Relaxed structures from a DFT study of these cases:
- a 2-atom Mo cluster on θ-TaN(0001), with a full layer of NH in the places of the next N
- a single Mo adatom on θ-TaN(0001), with a full layer of NH in the places of the next N
- a 3-atom Mo cluster on θ-TaN(0001), with a full layer of NH in the places of the next N
- a 4-atom Mo cluster on θ-TaN(0001), with a full layer of NH in the places of the next N
- a 5-atom Mo cluster on θ-TaN(0001), with a full layer of NH in the places of the next N
- a 6-atom Mo cluster on θ-TaN(0001), with a full layer of NH in the places of the next N

They can include metastable forms and reference structures, such as a clean host or a free molecule. Learned potentials proposed many of the starting structures, and made any amorphous part.

A slab (H12Mo2N48Ta48, net moment 2.8 μB), relaxed in PBEsol with the first 36 atoms held:
110
Lattice="10.1499 0 0 -5.0749 8.79 0 0 0 29.4" pbc="T T F"
Ta 0 0 2
Ta 5.075 0 2
Ta 2.537 1.465 2
Ta 7.612 1.465 2
Ta 0 2.93 2
Ta 5.075 2.93 2
Ta -2.538 4.395 2
Ta 2.537 4.395 2
Ta 0 5.86 2
Ta 5.075 5.86 2
Ta -2.538 7.325 2
Ta 2.537 7.325 2
N 3.383 0 3.44
N 8.458 0 3.44
N 0.846 1.465 3.44
N 5.921 1.465 3.44
N -1.692 2.93 3.44
N 3.383 2.93 3.44
N 0.846 4.395 3.44
N 5.921 4.395 3.44
N -1.692 5.86 3.44
N 3.383 5.86 3.44
N -4.229 7.325 3.44
N 0.846 7.325 3.44
Ta 0 0 4.88
Ta 5.075 0 4.88
Ta 2.537 1.465 4.88
Ta 7.612 1.465 4.88
Ta 0 2.93 4.88
Ta 5.075 2.93 4.88
Ta -2.538 4.395 4.88
Ta 2.537 4.395 4.88
Ta 0 5.86 4.88
Ta 5.075 5.86 4.88
Ta -2.538 7.325 4.88
Ta 2.537 7.325 4.88
N 8.458 0.001 6.308
N 0.845 1.464 6.308
N 5.92 1.466 6.311
N -1.691 2.929 6.308
N 3.384 2.931 6.31
N 0.847 4.395 6.311
N 5.92 4.395 6.311
N -1.691 5.861 6.308
N 3.384 5.859 6.31
N 0.845 7.326 6.308
N 5.92 7.324 6.311
N -1.692 8.789 6.308
Ta 5.072 0.002 7.757
Ta 2.537 1.465 7.755
Ta 7.612 1.468 7.757
Ta 0.003 2.929 7.757
Ta 5.073 2.933 7.761
Ta -2.538 4.395 7.755
Ta 2.54 4.395 7.761
Ta 0.003 5.861 7.757
Ta 5.073 5.857 7.761
Ta -2.538 7.322 7.757
Ta 2.537 7.325 7.755
Ta 5.072 8.788 7.757
N 8.448 0.003 9.158
N 0.848 1.455 9.158
N 5.912 1.48 9.169
N -1.684 2.937 9.158
N 3.385 2.933 9.163
N 0.863 4.395 9.169
N 5.918 4.395 9.163
N -1.684 5.853 9.158
N 3.385 5.857 9.163
N 0.848 7.335 9.158
N 5.912 7.31 9.169
N -1.702 8.787 9.158
Ta 5.069 0.007 10.617
Ta 2.525 1.444 10.603
Ta 7.609 1.473 10.617
Ta 0.009 2.929 10.617
Ta 5.085 2.912 10.635
Ta -2.513 4.395 10.603
Ta 2.516 4.395 10.634
Ta 0.009 5.861 10.616
Ta 5.085 5.878 10.634
Ta -2.541 7.316 10.617
Ta 2.525 7.346 10.603
Ta 5.069 8.783 10.617
N 8.455 0.009 11.85
N 5.933 1.444 11.86
N 0.839 1.458 11.85
N -1.682 2.928 11.85
N 0.821 4.395 11.86
N -1.682 5.862 11.85
N -4.217 7.346 11.86
N 0.839 7.332 11.85
N -1.695 8.781 11.85
N 3.368 2.903 11.97
N 5.951 4.395 11.97
N 3.368 5.887 11.97
H 2.969 2.212 12.643
H 6.749 4.395 12.643
H 2.969 6.578 12.643
H 8.447 0.055 12.87
H 0.803 1.428 12.87
H 5.918 1.469 12.881
H -1.639 2.912 12.87
H 0.85 4.395 12.881
H -1.639 5.878 12.87
H 5.918 7.321 12.881
H 0.803 7.361 12.87
H -1.703 8.735 12.87
Mo 4.229 4.395 13.017
Mo 4.229 4.395 15.167

A slab (H12Mo2N48Ta48, net moment 1.1 μB), relaxed in PBEsol with the first 36 atoms held:
110
Lattice="10.1499 0 0 -5.0749 8.79 0 0 0 29.4" pbc="T T F"
Ta 0 0 2
Ta 5.075 0 2
Ta 2.537 1.465 2
Ta 7.612 1.465 2
Ta 0 2.93 2
Ta 5.075 2.93 2
Ta -2.538 4.395 2
Ta 2.537 4.395 2
Ta 0 5.86 2
Ta 5.075 5.86 2
Ta -2.538 7.325 2
Ta 2.537 7.325 2
N 3.383 0 3.44
N 8.458 0 3.44
N 0.846 1.465 3.44
N 5.921 1.465 3.44
N -1.692 2.93 3.44
N 3.383 2.93 3.44
N 0.846 4.395 3.44
N 5.921 4.395 3.44
N -1.692 5.86 3.44
N 3.383 5.86 3.44
N -4.229 7.325 3.44
N 0.846 7.325 3.44
Ta 0 0 4.88
Ta 5.075 0 4.88
Ta 2.537 1.465 4.88
Ta 7.612 1.465 4.88
Ta 0 2.93 4.88
Ta 5.075 2.93 4.88
Ta -2.538 4.395 4.88
Ta 2.537 4.395 4.88
Ta 0 5.86 4.88
Ta 5.075 5.86 4.88
Ta -2.538 7.325 4.88
Ta 2.537 7.325 4.88
N 3.384 0 6.311
N 8.456 0 6.311
N 0.845 1.464 6.31
N 5.918 1.468 6.314
N -1.693 2.931 6.311
N 3.383 2.932 6.315
N 0.847 4.396 6.315
N 5.921 4.393 6.313
N -1.689 5.859 6.314
N 3.383 5.859 6.312
N -4.228 7.324 6.311
N 0.844 7.325 6.313
Ta 5.074 0.002 7.758
Ta 2.537 1.467 7.751
Ta 7.61 1.468 7.756
Ta 0.001 2.931 7.751
Ta 5.076 2.934 7.764
Ta -2.536 4.395 7.758
Ta 2.538 4.397 7.754
Ta 0.002 5.863 7.763
Ta 5.076 5.857 7.754
Ta -2.534 7.325 7.756
Ta 2.534 7.324 7.754
Ta 5.072 8.786 7.752
N 3.377 0.01 9.164
N 0.843 1.46 9.162
N 5.911 1.479 9.177
N -1.68 2.929 9.164
N 3.384 2.931 9.17
N 0.847 4.396 9.17
N 5.923 4.397 9.171
N -1.675 5.859 9.177
N 3.387 5.867 9.15
N 0.846 7.328 9.171
N 5.922 7.312 9.162
N 3.371 8.785 9.162
Ta 5.074 0.011 10.616
Ta 2.527 1.439 10.607
Ta 7.608 1.473 10.618
Ta -0.018 2.908 10.607
Ta -2.527 4.4 10.616
Ta 2.537 4.395 10.609
Ta 5.122 5.89 10.616
Ta -2.529 7.325 10.618
Ta 2.539 7.381 10.616
Ta 5.074 8.788 10.607
Ta 5.079 2.913 10.653
Ta -0.017 5.856 10.653
N 3.428 5.938 11.847
N 8.469 0.026 11.855
N 0.842 1.459 11.858
N 5.93 1.452 11.871
N 8.454 2.929 11.86
N -1.708 5.862 11.871
N -4.212 7.348 11.855
N -1.691 8.787 11.859
N 3.373 2.903 11.986
N 0.828 4.373 11.986
N 5.938 4.398 11.981
N 0.84 7.341 11.981
H 2.872 2.221 12.605
H 0.488 3.598 12.605
H 6.54 4.363 12.82
H 0.508 7.846 12.821
H 0.78 1.351 12.872
H 5.945 1.466 12.892
H 8.462 2.873 12.88
H -1.703 5.883 12.892
H 5.914 7.33 12.876
H -1.743 8.766 12.88
H 3.391 8.787 12.875
Mo 4.042 4.482 12.977
Mo 1.861 5.742 12.977
H 2.613 4.525 14.19

A slab (H12Mo2N48Ta48, net moment 6.1 μB), relaxed in r2SCAN+rVV10 with the first 36 atoms held:
110
Lattice="10.1499 0 0 -5.0749 8.79 0 0 0 29.4" pbc="T T F"
Ta 0 0 2
Ta 5.075 0 2
Ta 2.537 1.465 2
Ta 7.612 1.465 2
Ta 0 2.93 2
Ta 5.075 2.93 2
Ta -2.538 4.395 2
Ta 2.537 4.395 2
Ta 0 5.86 2
Ta 5.075 5.86 2
Ta -2.538 7.325 2
Ta 2.537 7.325 2
N 3.383 0 3.44
N 8.458 0 3.44
N 0.846 1.465 3.44
N 5.921 1.465 3.44
N -1.692 2.93 3.44
N 3.383 2.93 3.44
N 0.846 4.395 3.44
N 5.921 4.395 3.44
N -1.692 5.86 3.44
N 3.383 5.86 3.44
N -4.229 7.325 3.44
N 0.846 7.325 3.44
Ta 0 0 4.88
Ta 5.075 0 4.88
Ta 2.537 1.465 4.88
Ta 7.612 1.465 4.88
Ta 0 2.93 4.88
Ta 5.075 2.93 4.88
Ta -2.538 4.395 4.88
Ta 2.537 4.395 4.88
Ta 0 5.86 4.88
Ta 5.075 5.86 4.88
Ta -2.538 7.325 4.88
Ta 2.537 7.325 4.88
N 3.384 0 6.311
N 8.458 0 6.323
N 0.842 1.465 6.318
N 5.926 1.466 6.318
N 3.382 2.933 6.313
N 8.457 2.927 6.321
N 0.845 4.393 6.317
N 5.92 4.397 6.317
N -1.693 5.857 6.313
N 3.382 5.863 6.321
N 0.851 7.324 6.318
N 5.917 7.325 6.318
Ta 5.08 0 7.761
Ta 10.146 0 7.773
Ta 2.537 1.467 7.755
Ta 7.615 1.462 7.784
Ta -0.004 2.929 7.774
Ta 5.075 2.932 7.763
Ta 2.536 4.398 7.768
Ta 7.611 4.392 7.768
Ta 0 5.859 7.763
Ta 5.071 5.861 7.774
Ta -2.538 7.323 7.755
Ta 2.54 7.328 7.784
N 3.393 0 9.163
N 8.467 0 9.226
N 0.845 1.47 9.177
N 5.927 1.469 9.18
N 3.375 2.931 9.167
N 8.452 2.921 9.197
N 0.841 4.379 9.185
N 5.915 4.411 9.185
N -1.7 5.86 9.167
N 3.377 5.87 9.197
N 0.852 7.321 9.18
N 5.92 7.32 9.177
Ta 0.095 0 10.633
Ta 5.065 0 10.625
Ta 2.562 1.462 10.604
Ta 5.057 2.946 10.624
Ta 2.521 4.401 10.636
Ta 7.596 4.389 10.636
Ta -0.018 5.844 10.624
Ta -2.513 7.328 10.604
Ta 7.561 1.466 10.69
Ta 0.003 2.945 10.672
Ta 5.078 5.845 10.672
Ta 2.486 7.324 10.689
N 3.382 0 11.858
N 5.846 1.498 11.874
N 3.376 2.936 11.87
N 0.843 4.412 11.888
N 5.918 4.378 11.888
N -1.699 5.854 11.87
N 0.771 7.292 11.874
N 0.914 1.505 12.022
N 8.44 2.924 12.018
N 3.366 5.866 12.018
N -4.161 7.285 12.022
N 7.882 0 12.342
H 1.623 1.539 12.768
H -3.452 7.252 12.768
H 3.437 0 12.87
H 5.791 1.579 12.881
H 3.426 2.908 12.883
H -1.916 3.446 12.871
H 0.834 4.422 12.901
H 5.909 4.369 12.901
H 3.16 5.345 12.872
H -1.649 5.883 12.883
H 0.716 7.211 12.881
H 7.079 0.001 12.984
Mo 9.384 1.186 13.011
Mo 4.309 7.605 13.011

A slab (H12Mo2N48Ta48, net moment 1.7 μB), relaxed in RPBE with the first 36 atoms held:
110
Lattice="10.1499 0 0 -5.0749 8.79 0 0 0 29.4" pbc="T T F"
Ta 0 0 2
Ta 5.075 0 2
Ta 2.537 1.465 2
Ta 7.612 1.465 2
Ta 0 2.93 2
Ta 5.075 2.93 2
Ta -2.538 4.395 2
Ta 2.537 4.395 2
Ta 0 5.86 2
Ta 5.075 5.86 2
Ta -2.538 7.325 2
Ta 2.537 7.325 2
N 3.383 0 3.44
N 8.458 0 3.44
N 0.846 1.465 3.44
N 5.921 1.465 3.44
N -1.692 2.93 3.44
N 3.383 2.93 3.44
N 0.846 4.395 3.44
N 5.921 4.395 3.44
N -1.692 5.86 3.44
N 3.383 5.86 3.44
N -4.229 7.325 3.44
N 0.846 7.325 3.44
Ta 0 0 4.88
Ta 5.075 0 4.88
Ta 2.537 1.465 4.88
Ta 7.612 1.465 4.88
Ta 0 2.93 4.88
Ta 5.075 2.93 4.88
Ta -2.538 4.395 4.88
Ta 2.537 4.395 4.88
Ta 0 5.86 4.88
Ta 5.075 5.86 4.88
Ta -2.538 7.325 4.88
Ta 2.537 7.325 4.88
N 3.384 0 6.332
N 8.458 0 6.343
N 0.842 1.464 6.339
N 5.926 1.466 6.339
N 3.382 2.933 6.333
N 8.457 2.927 6.342
N 0.845 4.393 6.338
N 5.92 4.397 6.338
N -1.693 5.857 6.333
N 3.382 5.863 6.342
N 0.851 7.324 6.339
N 5.917 7.326 6.339
Ta 5.08 0 7.804
Ta 10.145 0 7.817
Ta 2.535 1.467 7.797
Ta 7.615 1.463 7.829
Ta -0.004 2.928 7.818
Ta 5.075 2.931 7.807
Ta 2.535 4.398 7.812
Ta 7.61 4.392 7.812
Ta 0 5.859 7.807
Ta 5.071 5.862 7.818
Ta -2.54 7.323 7.797
Ta 2.54 7.327 7.829
N 3.392 0 9.228
N 0.843 1.469 9.241
N 5.928 1.469 9.246
N 3.374 2.93 9.231
N -1.701 5.86 9.231
N 0.854 7.321 9.246
N 5.918 7.321 9.241
N 8.464 0 9.285
N 8.453 2.92 9.263
N 0.839 4.378 9.251
N 5.914 4.412 9.251
N 3.378 5.87 9.263
Ta 0.077 0 10.728
Ta 5.066 0 10.709
Ta 2.557 1.461 10.687
Ta 5.057 2.945 10.707
Ta 2.521 4.401 10.72
Ta 7.595 4.389 10.72
Ta -0.018 5.845 10.707
Ta -2.518 7.329 10.687
Ta 7.569 1.46 10.789
Ta 0.002 2.939 10.764
Ta 5.076 5.851 10.764
Ta 2.494 7.33 10.789
N 3.384 0 11.961
N 5.842 1.499 11.982
N 3.375 2.935 11.974
N 0.842 4.413 11.995
N 5.917 4.377 11.995
N -1.7 5.855 11.974
N 0.767 7.291 11.982
N 0.918 1.498 12.143
N 8.44 2.93 12.135
N 3.365 5.86 12.134
N -4.157 7.292 12.142
N 7.867 0 12.501
H 1.632 1.513 12.892
H -3.444 7.276 12.892
H 3.439 0 12.978
H 5.775 1.578 12.995
H 3.419 2.907 12.993
H -1.915 3.446 12.999
H 0.835 4.428 13.013
H 5.91 4.362 13.013
H 3.16 5.343 12.998
H -1.656 5.883 12.993
H 0.7 7.212 12.995
H 7.06 0 13.146
Mo 9.388 1.186 13.154
Mo 4.312 7.603 13.155

A slab (H12Mo2N48Ta48, net moment 7 μB), relaxed in r2SCAN+rVV10 with the first 36 atoms held:
110
Lattice="10.1499 0 0 -5.0749 8.79 0 0 0 29.4" pbc="T T F"
Ta 0 0 2
Ta 5.075 0 2
Ta 2.537 1.465 2
Ta 7.612 1.465 2
Ta 0 2.93 2
Ta 5.075 2.93 2
Ta -2.538 4.395 2
Ta 2.537 4.395 2
Ta 0 5.86 2
Ta 5.075 5.86 2
Ta -2.538 7.325 2
Ta 2.537 7.325 2
N 3.383 0 3.44
N 8.458 0 3.44
N 0.846 1.465 3.44
N 5.921 1.465 3.44
N -1.692 2.93 3.44
N 3.383 2.93 3.44
N 0.846 4.395 3.44
N 5.921 4.395 3.44
N -1.692 5.86 3.44
N 3.383 5.86 3.44
N -4.229 7.325 3.44
N 0.846 7.325 3.44
Ta 0 0 4.88
Ta 5.075 0 4.88
Ta 2.537 1.465 4.88
Ta 7.612 1.465 4.88
Ta 0 2.93 4.88
Ta 5.075 2.93 4.88
Ta -2.538 4.395 4.88
Ta 2.537 4.395 4.88
Ta 0 5.86 4.88
Ta 5.075 5.86 4.88
Ta -2.538 7.325 4.88
Ta 2.537 7.325 4.88
N 3.383 -0.001 6.314
N 8.458 0.001 6.314
N 0.845 1.465 6.314
N 5.92 1.466 6.317
N -1.691 2.93 6.314
N 3.384 2.931 6.317
N 0.847 4.395 6.317
N 5.919 4.395 6.317
N -1.691 5.86 6.314
N 3.384 5.859 6.317
N 0.845 7.325 6.314
N 5.92 7.324 6.317
Ta 5.072 0.002 7.768
Ta 2.537 1.465 7.767
Ta 7.612 1.468 7.768
Ta 0.002 2.929 7.768
Ta 5.073 2.933 7.773
Ta -2.538 4.395 7.767
Ta 2.54 4.395 7.773
Ta 0.002 5.861 7.768
Ta 5.073 5.857 7.773
Ta -2.538 7.322 7.768
Ta 2.537 7.325 7.767
Ta 5.073 8.788 7.768
N 8.448 0.002 9.174
N 0.849 1.456 9.175
N 5.912 1.479 9.187
N -1.685 2.938 9.175
N 3.385 2.934 9.182
N 0.862 4.395 9.187
N 5.916 4.395 9.183
N -1.685 5.853 9.174
N 3.385 5.856 9.183
N 0.849 7.335 9.175
N 5.912 7.311 9.187
N -1.701 8.788 9.175
Ta 5.069 0.007 10.64
Ta 2.525 1.444 10.627
Ta 7.609 1.474 10.64
Ta 0.009 2.928 10.64
Ta -2.513 4.395 10.627
Ta 0.009 5.862 10.639
Ta -2.541 7.316 10.64
Ta 2.525 7.346 10.627
Ta 5.069 8.783 10.64
Ta 5.089 2.906 10.66
Ta 2.51 4.395 10.66
Ta 5.088 5.883 10.66
N 8.455 0.01 11.877
N 5.934 1.442 11.887
N 0.839 1.458 11.877
N -1.683 2.927 11.877
N 0.819 4.396 11.887
N -1.682 5.862 11.877
N -4.216 7.348 11.887
N 0.839 7.332 11.877
N -1.695 8.781 11.877
N 3.366 2.901 12.028
N 5.954 4.396 12.027
N 3.367 5.89 12.027
H 2.971 2.216 12.69
H 6.744 4.398 12.689
H 2.974 6.574 12.689
H 8.449 0.056 12.888
H 0.802 1.429 12.888
H 5.932 1.447 12.899
H -1.64 2.91 12.888
H 0.825 4.396 12.899
H -1.639 5.88 12.888
H -4.218 7.344 12.899
H 0.802 7.36 12.888
H -1.701 8.734 12.888
Mo 4.229 4.395 13.034
Mo 4.229 4.396 15.238

A slab (H12Mo2N48Ta48, net moment 2.8 μB), relaxed in RPBE with the first 36 atoms held:
110
Lattice="10.1499 0 0 -5.0749 8.79 0 0 0 29.4" pbc="T T F"
Ta 0 0 2
Ta 5.075 0 2
Ta 2.537 1.465 2
Ta 7.612 1.465 2
Ta 0 2.93 2
Ta 5.075 2.93 2
Ta -2.538 4.395 2
Ta 2.537 4.395 2
Ta 0 5.86 2
Ta 5.075 5.86 2
Ta -2.538 7.325 2
Ta 2.537 7.325 2
N 3.383 0 3.44
N 8.458 0 3.44
N 0.846 1.465 3.44
N 5.921 1.465 3.44
N -1.692 2.93 3.44
N 3.383 2.93 3.44
N 0.846 4.395 3.44
N 5.921 4.395 3.44
N -1.692 5.86 3.44
N 3.383 5.86 3.44
N -4.229 7.325 3.44
N 0.846 7.325 3.44
Ta 0 0 4.88
Ta 5.075 0 4.88
Ta 2.537 1.465 4.88
Ta 7.612 1.465 4.88
Ta 0 2.93 4.88
Ta 5.075 2.93 4.88
Ta -2.538 4.395 4.88
Ta 2.537 4.395 4.88
Ta 0 5.86 4.88
Ta 5.075 5.86 4.88
Ta -2.538 7.325 4.88
Ta 2.537 7.325 4.88
N 3.383 -0.001 6.336
N 8.458 0.001 6.336
N 0.845 1.465 6.336
N 5.92 1.467 6.339
N -1.691 2.93 6.336
N 3.384 2.931 6.338
N 0.847 4.395 6.339
N 5.919 4.395 6.338
N -1.691 5.86 6.336
N 3.384 5.859 6.338
N 0.845 7.325 6.336
N 5.92 7.324 6.339
Ta 5.073 0.002 7.812
Ta 2.537 1.465 7.811
Ta 7.611 1.468 7.812
Ta 0.003 2.929 7.812
Ta 5.073 2.933 7.818
Ta -2.538 4.395 7.811
Ta 2.541 4.395 7.818
Ta 0.003 5.861 7.812
Ta 5.073 5.857 7.818
Ta -2.539 7.322 7.812
Ta 2.537 7.325 7.811
Ta 5.073 8.788 7.812
N 8.448 0.002 9.24
N 0.849 1.455 9.24
N -1.685 2.938 9.24
N 3.385 2.934 9.248
N 5.916 4.395 9.248
N -1.685 5.852 9.24
N 3.385 5.856 9.248
N 0.849 7.335 9.24
N -1.702 8.788 9.24
N 5.911 1.481 9.253
N 0.864 4.395 9.253
N 5.911 7.309 9.253
Ta 5.068 0.008 10.726
Ta 2.526 1.446 10.713
Ta 7.609 1.474 10.726
Ta 0.01 2.928 10.726
Ta -2.515 4.395 10.713
Ta 0.01 5.862 10.726
Ta -2.541 7.316 10.726
Ta 2.526 7.344 10.713
Ta 5.068 8.782 10.726
Ta 5.085 2.911 10.754
Ta 2.516 4.395 10.755
Ta 5.085 5.879 10.754
N 8.455 0.01 11.985
N 5.934 1.442 11.997
N 0.838 1.458 11.985
N -1.682 2.928 11.985
N 0.818 4.395 11.997
N -1.682 5.862 11.985
N -4.216 7.349 11.997
N 0.838 7.333 11.985
N -1.695 8.78 11.985
N 3.369 2.905 12.145
N 5.949 4.395 12.145
N 3.369 5.885 12.145
H 2.969 2.212 12.801
H 6.749 4.395 12.802
H 2.969 6.578 12.801
H 8.447 0.057 13.002
H 0.802 1.427 13.002
H 5.931 1.446 13.015
H -1.637 2.911 13.002
H 0.824 4.395 13.015
H -1.637 5.879 13.002
H -4.218 7.344 13.015
H 0.802 7.363 13.002
H -1.703 8.733 13.002
Mo 4.229 4.395 13.214
Mo 4.229 4.395 15.403

A slab (H12Mo3N48Ta48, net moment 0.5 μB), relaxed in PBEsol with the first 36 atoms held:
111
Lattice="10.1499 0 0 -5.0749 8.79 0 0 0 29.4" pbc="T T F"
Ta 0 0 2
Ta 5.075 0 2
Ta 2.537 1.465 2
Ta 7.612 1.465 2
Ta 0 2.93 2
Ta 5.075 2.93 2
Ta -2.538 4.395 2
Ta 2.537 4.395 2
Ta 0 5.86 2
Ta 5.075 5.86 2
Ta -2.538 7.325 2
Ta 2.537 7.325 2
N 3.383 0 3.44
N 8.458 0 3.44
N 0.846 1.465 3.44
N 5.921 1.465 3.44
N -1.692 2.93 3.44
N 3.383 2.93 3.44
N 0.846 4.395 3.44
N 5.921 4.395 3.44
N -1.692 5.86 3.44
N 3.383 5.86 3.44
N -4.229 7.325 3.44
N 0.846 7.325 3.44
Ta 0 0 4.88
Ta 5.075 0 4.88
Ta 2.537 1.465 4.88
Ta 7.612 1.465 4.88
Ta 0 2.93 4.88
Ta 5.075 2.93 4.88
Ta -2.538 4.395 4.88
Ta 2.537 4.395 4.88
Ta 0 5.86 4.88
Ta 5.075 5.86 4.88
Ta -2.538 7.325 4.88
Ta 2.537 7.325 4.88
N 3.385 0.001 6.312
N 0.847 1.467 6.309
N 5.918 1.465 6.31
N -1.69 2.931 6.308
N 3.383 2.929 6.311
N 0.846 4.394 6.312
N 5.919 4.395 6.31
N -1.691 5.861 6.308
N 3.383 5.858 6.311
N -4.229 7.324 6.308
N 0.845 7.325 6.31
N 3.382 8.789 6.306
Ta 0 0.002 7.745
Ta 7.613 1.466 7.748
Ta 7.61 4.397 7.75
Ta 5.078 0 7.765
Ta 2.54 1.464 7.76
Ta 0 2.929 7.761
Ta 5.075 2.928 7.761
Ta 2.536 4.391 7.762
Ta -0.001 5.858 7.759
Ta 5.071 5.861 7.76
Ta -2.539 7.328 7.756
Ta 2.535 7.323 7.753
N 8.466 0.011 9.139
N 3.393 0.002 9.178
N 0.846 1.465 9.169
N 5.93 1.465 9.171
N -1.691 2.929 9.162
N 3.395 2.917 9.174
N 0.837 4.376 9.175
N 5.912 4.401 9.167
N -1.706 5.867 9.158
N 3.382 5.853 9.167
N -4.234 7.336 9.165
N 0.842 7.325 9.167
Ta 0.007 0.017 10.592
Ta 2.555 1.463 10.628
Ta 7.617 1.486 10.601
Ta 5.085 2.925 10.624
Ta -2.548 4.425 10.594
Ta 2.538 4.375 10.627
Ta -0.011 5.851 10.614
Ta 5.066 5.858 10.634
Ta -2.543 7.34 10.612
Ta 2.528 7.298 10.612
Ta 0.004 2.94 10.653
Ta 0.002 8.785 10.651
N 3.344 8.739 11.815
N 3.396 2.922 11.88
N 8.449 2.935 11.92
N 0.846 4.411 11.875
N 5.924 4.386 11.87
N 3.37 5.831 11.855
N -1.699 5.873 11.854
N 0.832 7.292 11.864
N -1.701 8.781 11.878
N 6.008 1.381 12.031
N 5.846 7.331 11.97
N 0.758 1.418 12.067
H 7.846 3.569 12.519
H 1.668 1.502 12.586
H 5.555 2.06 12.679
H -3.553 7.168 12.672
H 3.394 2.992 12.9
H 0.885 4.465 12.897
H 5.872 4.468 12.889
H -1.637 5.857 12.875
H 3.343 5.869 12.876
H 0.829 7.186 12.882
H -1.625 8.77 12.898
Mo 4.697 8.685 13.349
Mo 7.489 0.613 13.498
Mo -0.918 2.086 13.647
H 3.286 8.084 14.538

A slab (H12Mo3N48Ta48, net moment 0.8 μB), relaxed in PBEsol with the first 36 atoms held:
111
Lattice="10.1499 0 0 -5.0749 8.79 0 0 0 29.4" pbc="T T F"
Ta 0 0 2
Ta 5.075 0 2
Ta 2.537 1.465 2
Ta 7.612 1.465 2
Ta 0 2.93 2
Ta 5.075 2.93 2
Ta -2.538 4.395 2
Ta 2.537 4.395 2
Ta 0 5.86 2
Ta 5.075 5.86 2
Ta -2.538 7.325 2
Ta 2.537 7.325 2
N 3.383 0 3.44
N 8.458 0 3.44
N 0.846 1.465 3.44
N 5.921 1.465 3.44
N -1.692 2.93 3.44
N 3.383 2.93 3.44
N 0.846 4.395 3.44
N 5.921 4.395 3.44
N -1.692 5.86 3.44
N 3.383 5.86 3.44
N -4.229 7.325 3.44
N 0.846 7.325 3.44
Ta 0 0 4.88
Ta 5.075 0 4.88
Ta 2.537 1.465 4.88
Ta 7.612 1.465 4.88
Ta 0 2.93 4.88
Ta 5.075 2.93 4.88
Ta -2.538 4.395 4.88
Ta 2.537 4.395 4.88
Ta 0 5.86 4.88
Ta 5.075 5.86 4.88
Ta -2.538 7.325 4.88
Ta 2.537 7.325 4.88
N 3.382 0.002 6.311
N 0.844 1.469 6.314
N 5.92 1.463 6.306
N -1.687 2.93 6.312
N 3.379 2.931 6.313
N 0.845 4.395 6.318
N 5.922 4.395 6.305
N -1.687 5.86 6.312
N 3.379 5.859 6.313
N -4.23 7.328 6.306
N 0.844 7.322 6.314
N 3.382 8.788 6.311
Ta 5.074 2.929 7.744
Ta 5.074 5.86 7.744
Ta 10.148 0.002 7.754
Ta 2.533 1.466 7.759
Ta 7.613 1.464 7.751
Ta 0.004 2.933 7.772
Ta -2.532 4.395 7.751
Ta 2.53 4.395 7.764
Ta 0.004 5.857 7.772
Ta -2.537 7.326 7.751
Ta 2.532 7.323 7.759
Ta -0.002 8.788 7.755
N 5.914 1.468 9.148
N 5.934 4.395 9.148
N 5.914 7.322 9.148
N 3.376 0.017 9.168
N 0.839 1.468 9.177
N -1.683 2.924 9.165
N 3.38 2.927 9.159
N 0.848 4.395 9.202
N -1.683 5.866 9.165
N 3.381 5.863 9.159
N 0.839 7.322 9.177
N 3.376 8.773 9.168
Ta 5.058 0.006 10.608
Ta 2.538 1.445 10.641
Ta 7.597 1.452 10.601
Ta 5.105 2.932 10.584
Ta 2.657 4.395 10.63
Ta 7.602 4.395 10.607
Ta 5.105 5.859 10.584
Ta -2.552 7.337 10.601
Ta 2.539 7.345 10.641
Ta 5.058 8.784 10.608
Ta -0.047 2.925 10.666
Ta -0.047 5.864 10.666
N 5.917 1.463 11.848
N 8.385 2.893 11.849
N 5.927 4.395 11.836
N -1.764 5.897 11.849
N 5.917 7.329 11.848
N 8.46 0.015 11.857
N -1.691 8.775 11.857
N 0.823 1.442 11.988
N 3.436 2.901 11.955
N 3.436 5.89 11.954
N 0.824 7.348 11.987
N 0.276 4.394 12.283
H 4.177 2.847 12.68
H 4.179 5.944 12.678
H 0.561 0.827 12.776
H 0.56 7.965 12.773
H 8.43 0.005 12.878
H 5.976 1.497 12.868
H 8.369 2.821 12.867
H -0.547 4.395 12.912
H 5.986 4.395 12.855
H -1.78 5.97 12.868
H -4.173 7.295 12.868
H -1.72 8.785 12.877
Mo 1.715 3.102 12.964
Mo 1.715 5.687 12.963
Mo 2.105 4.396 14.832
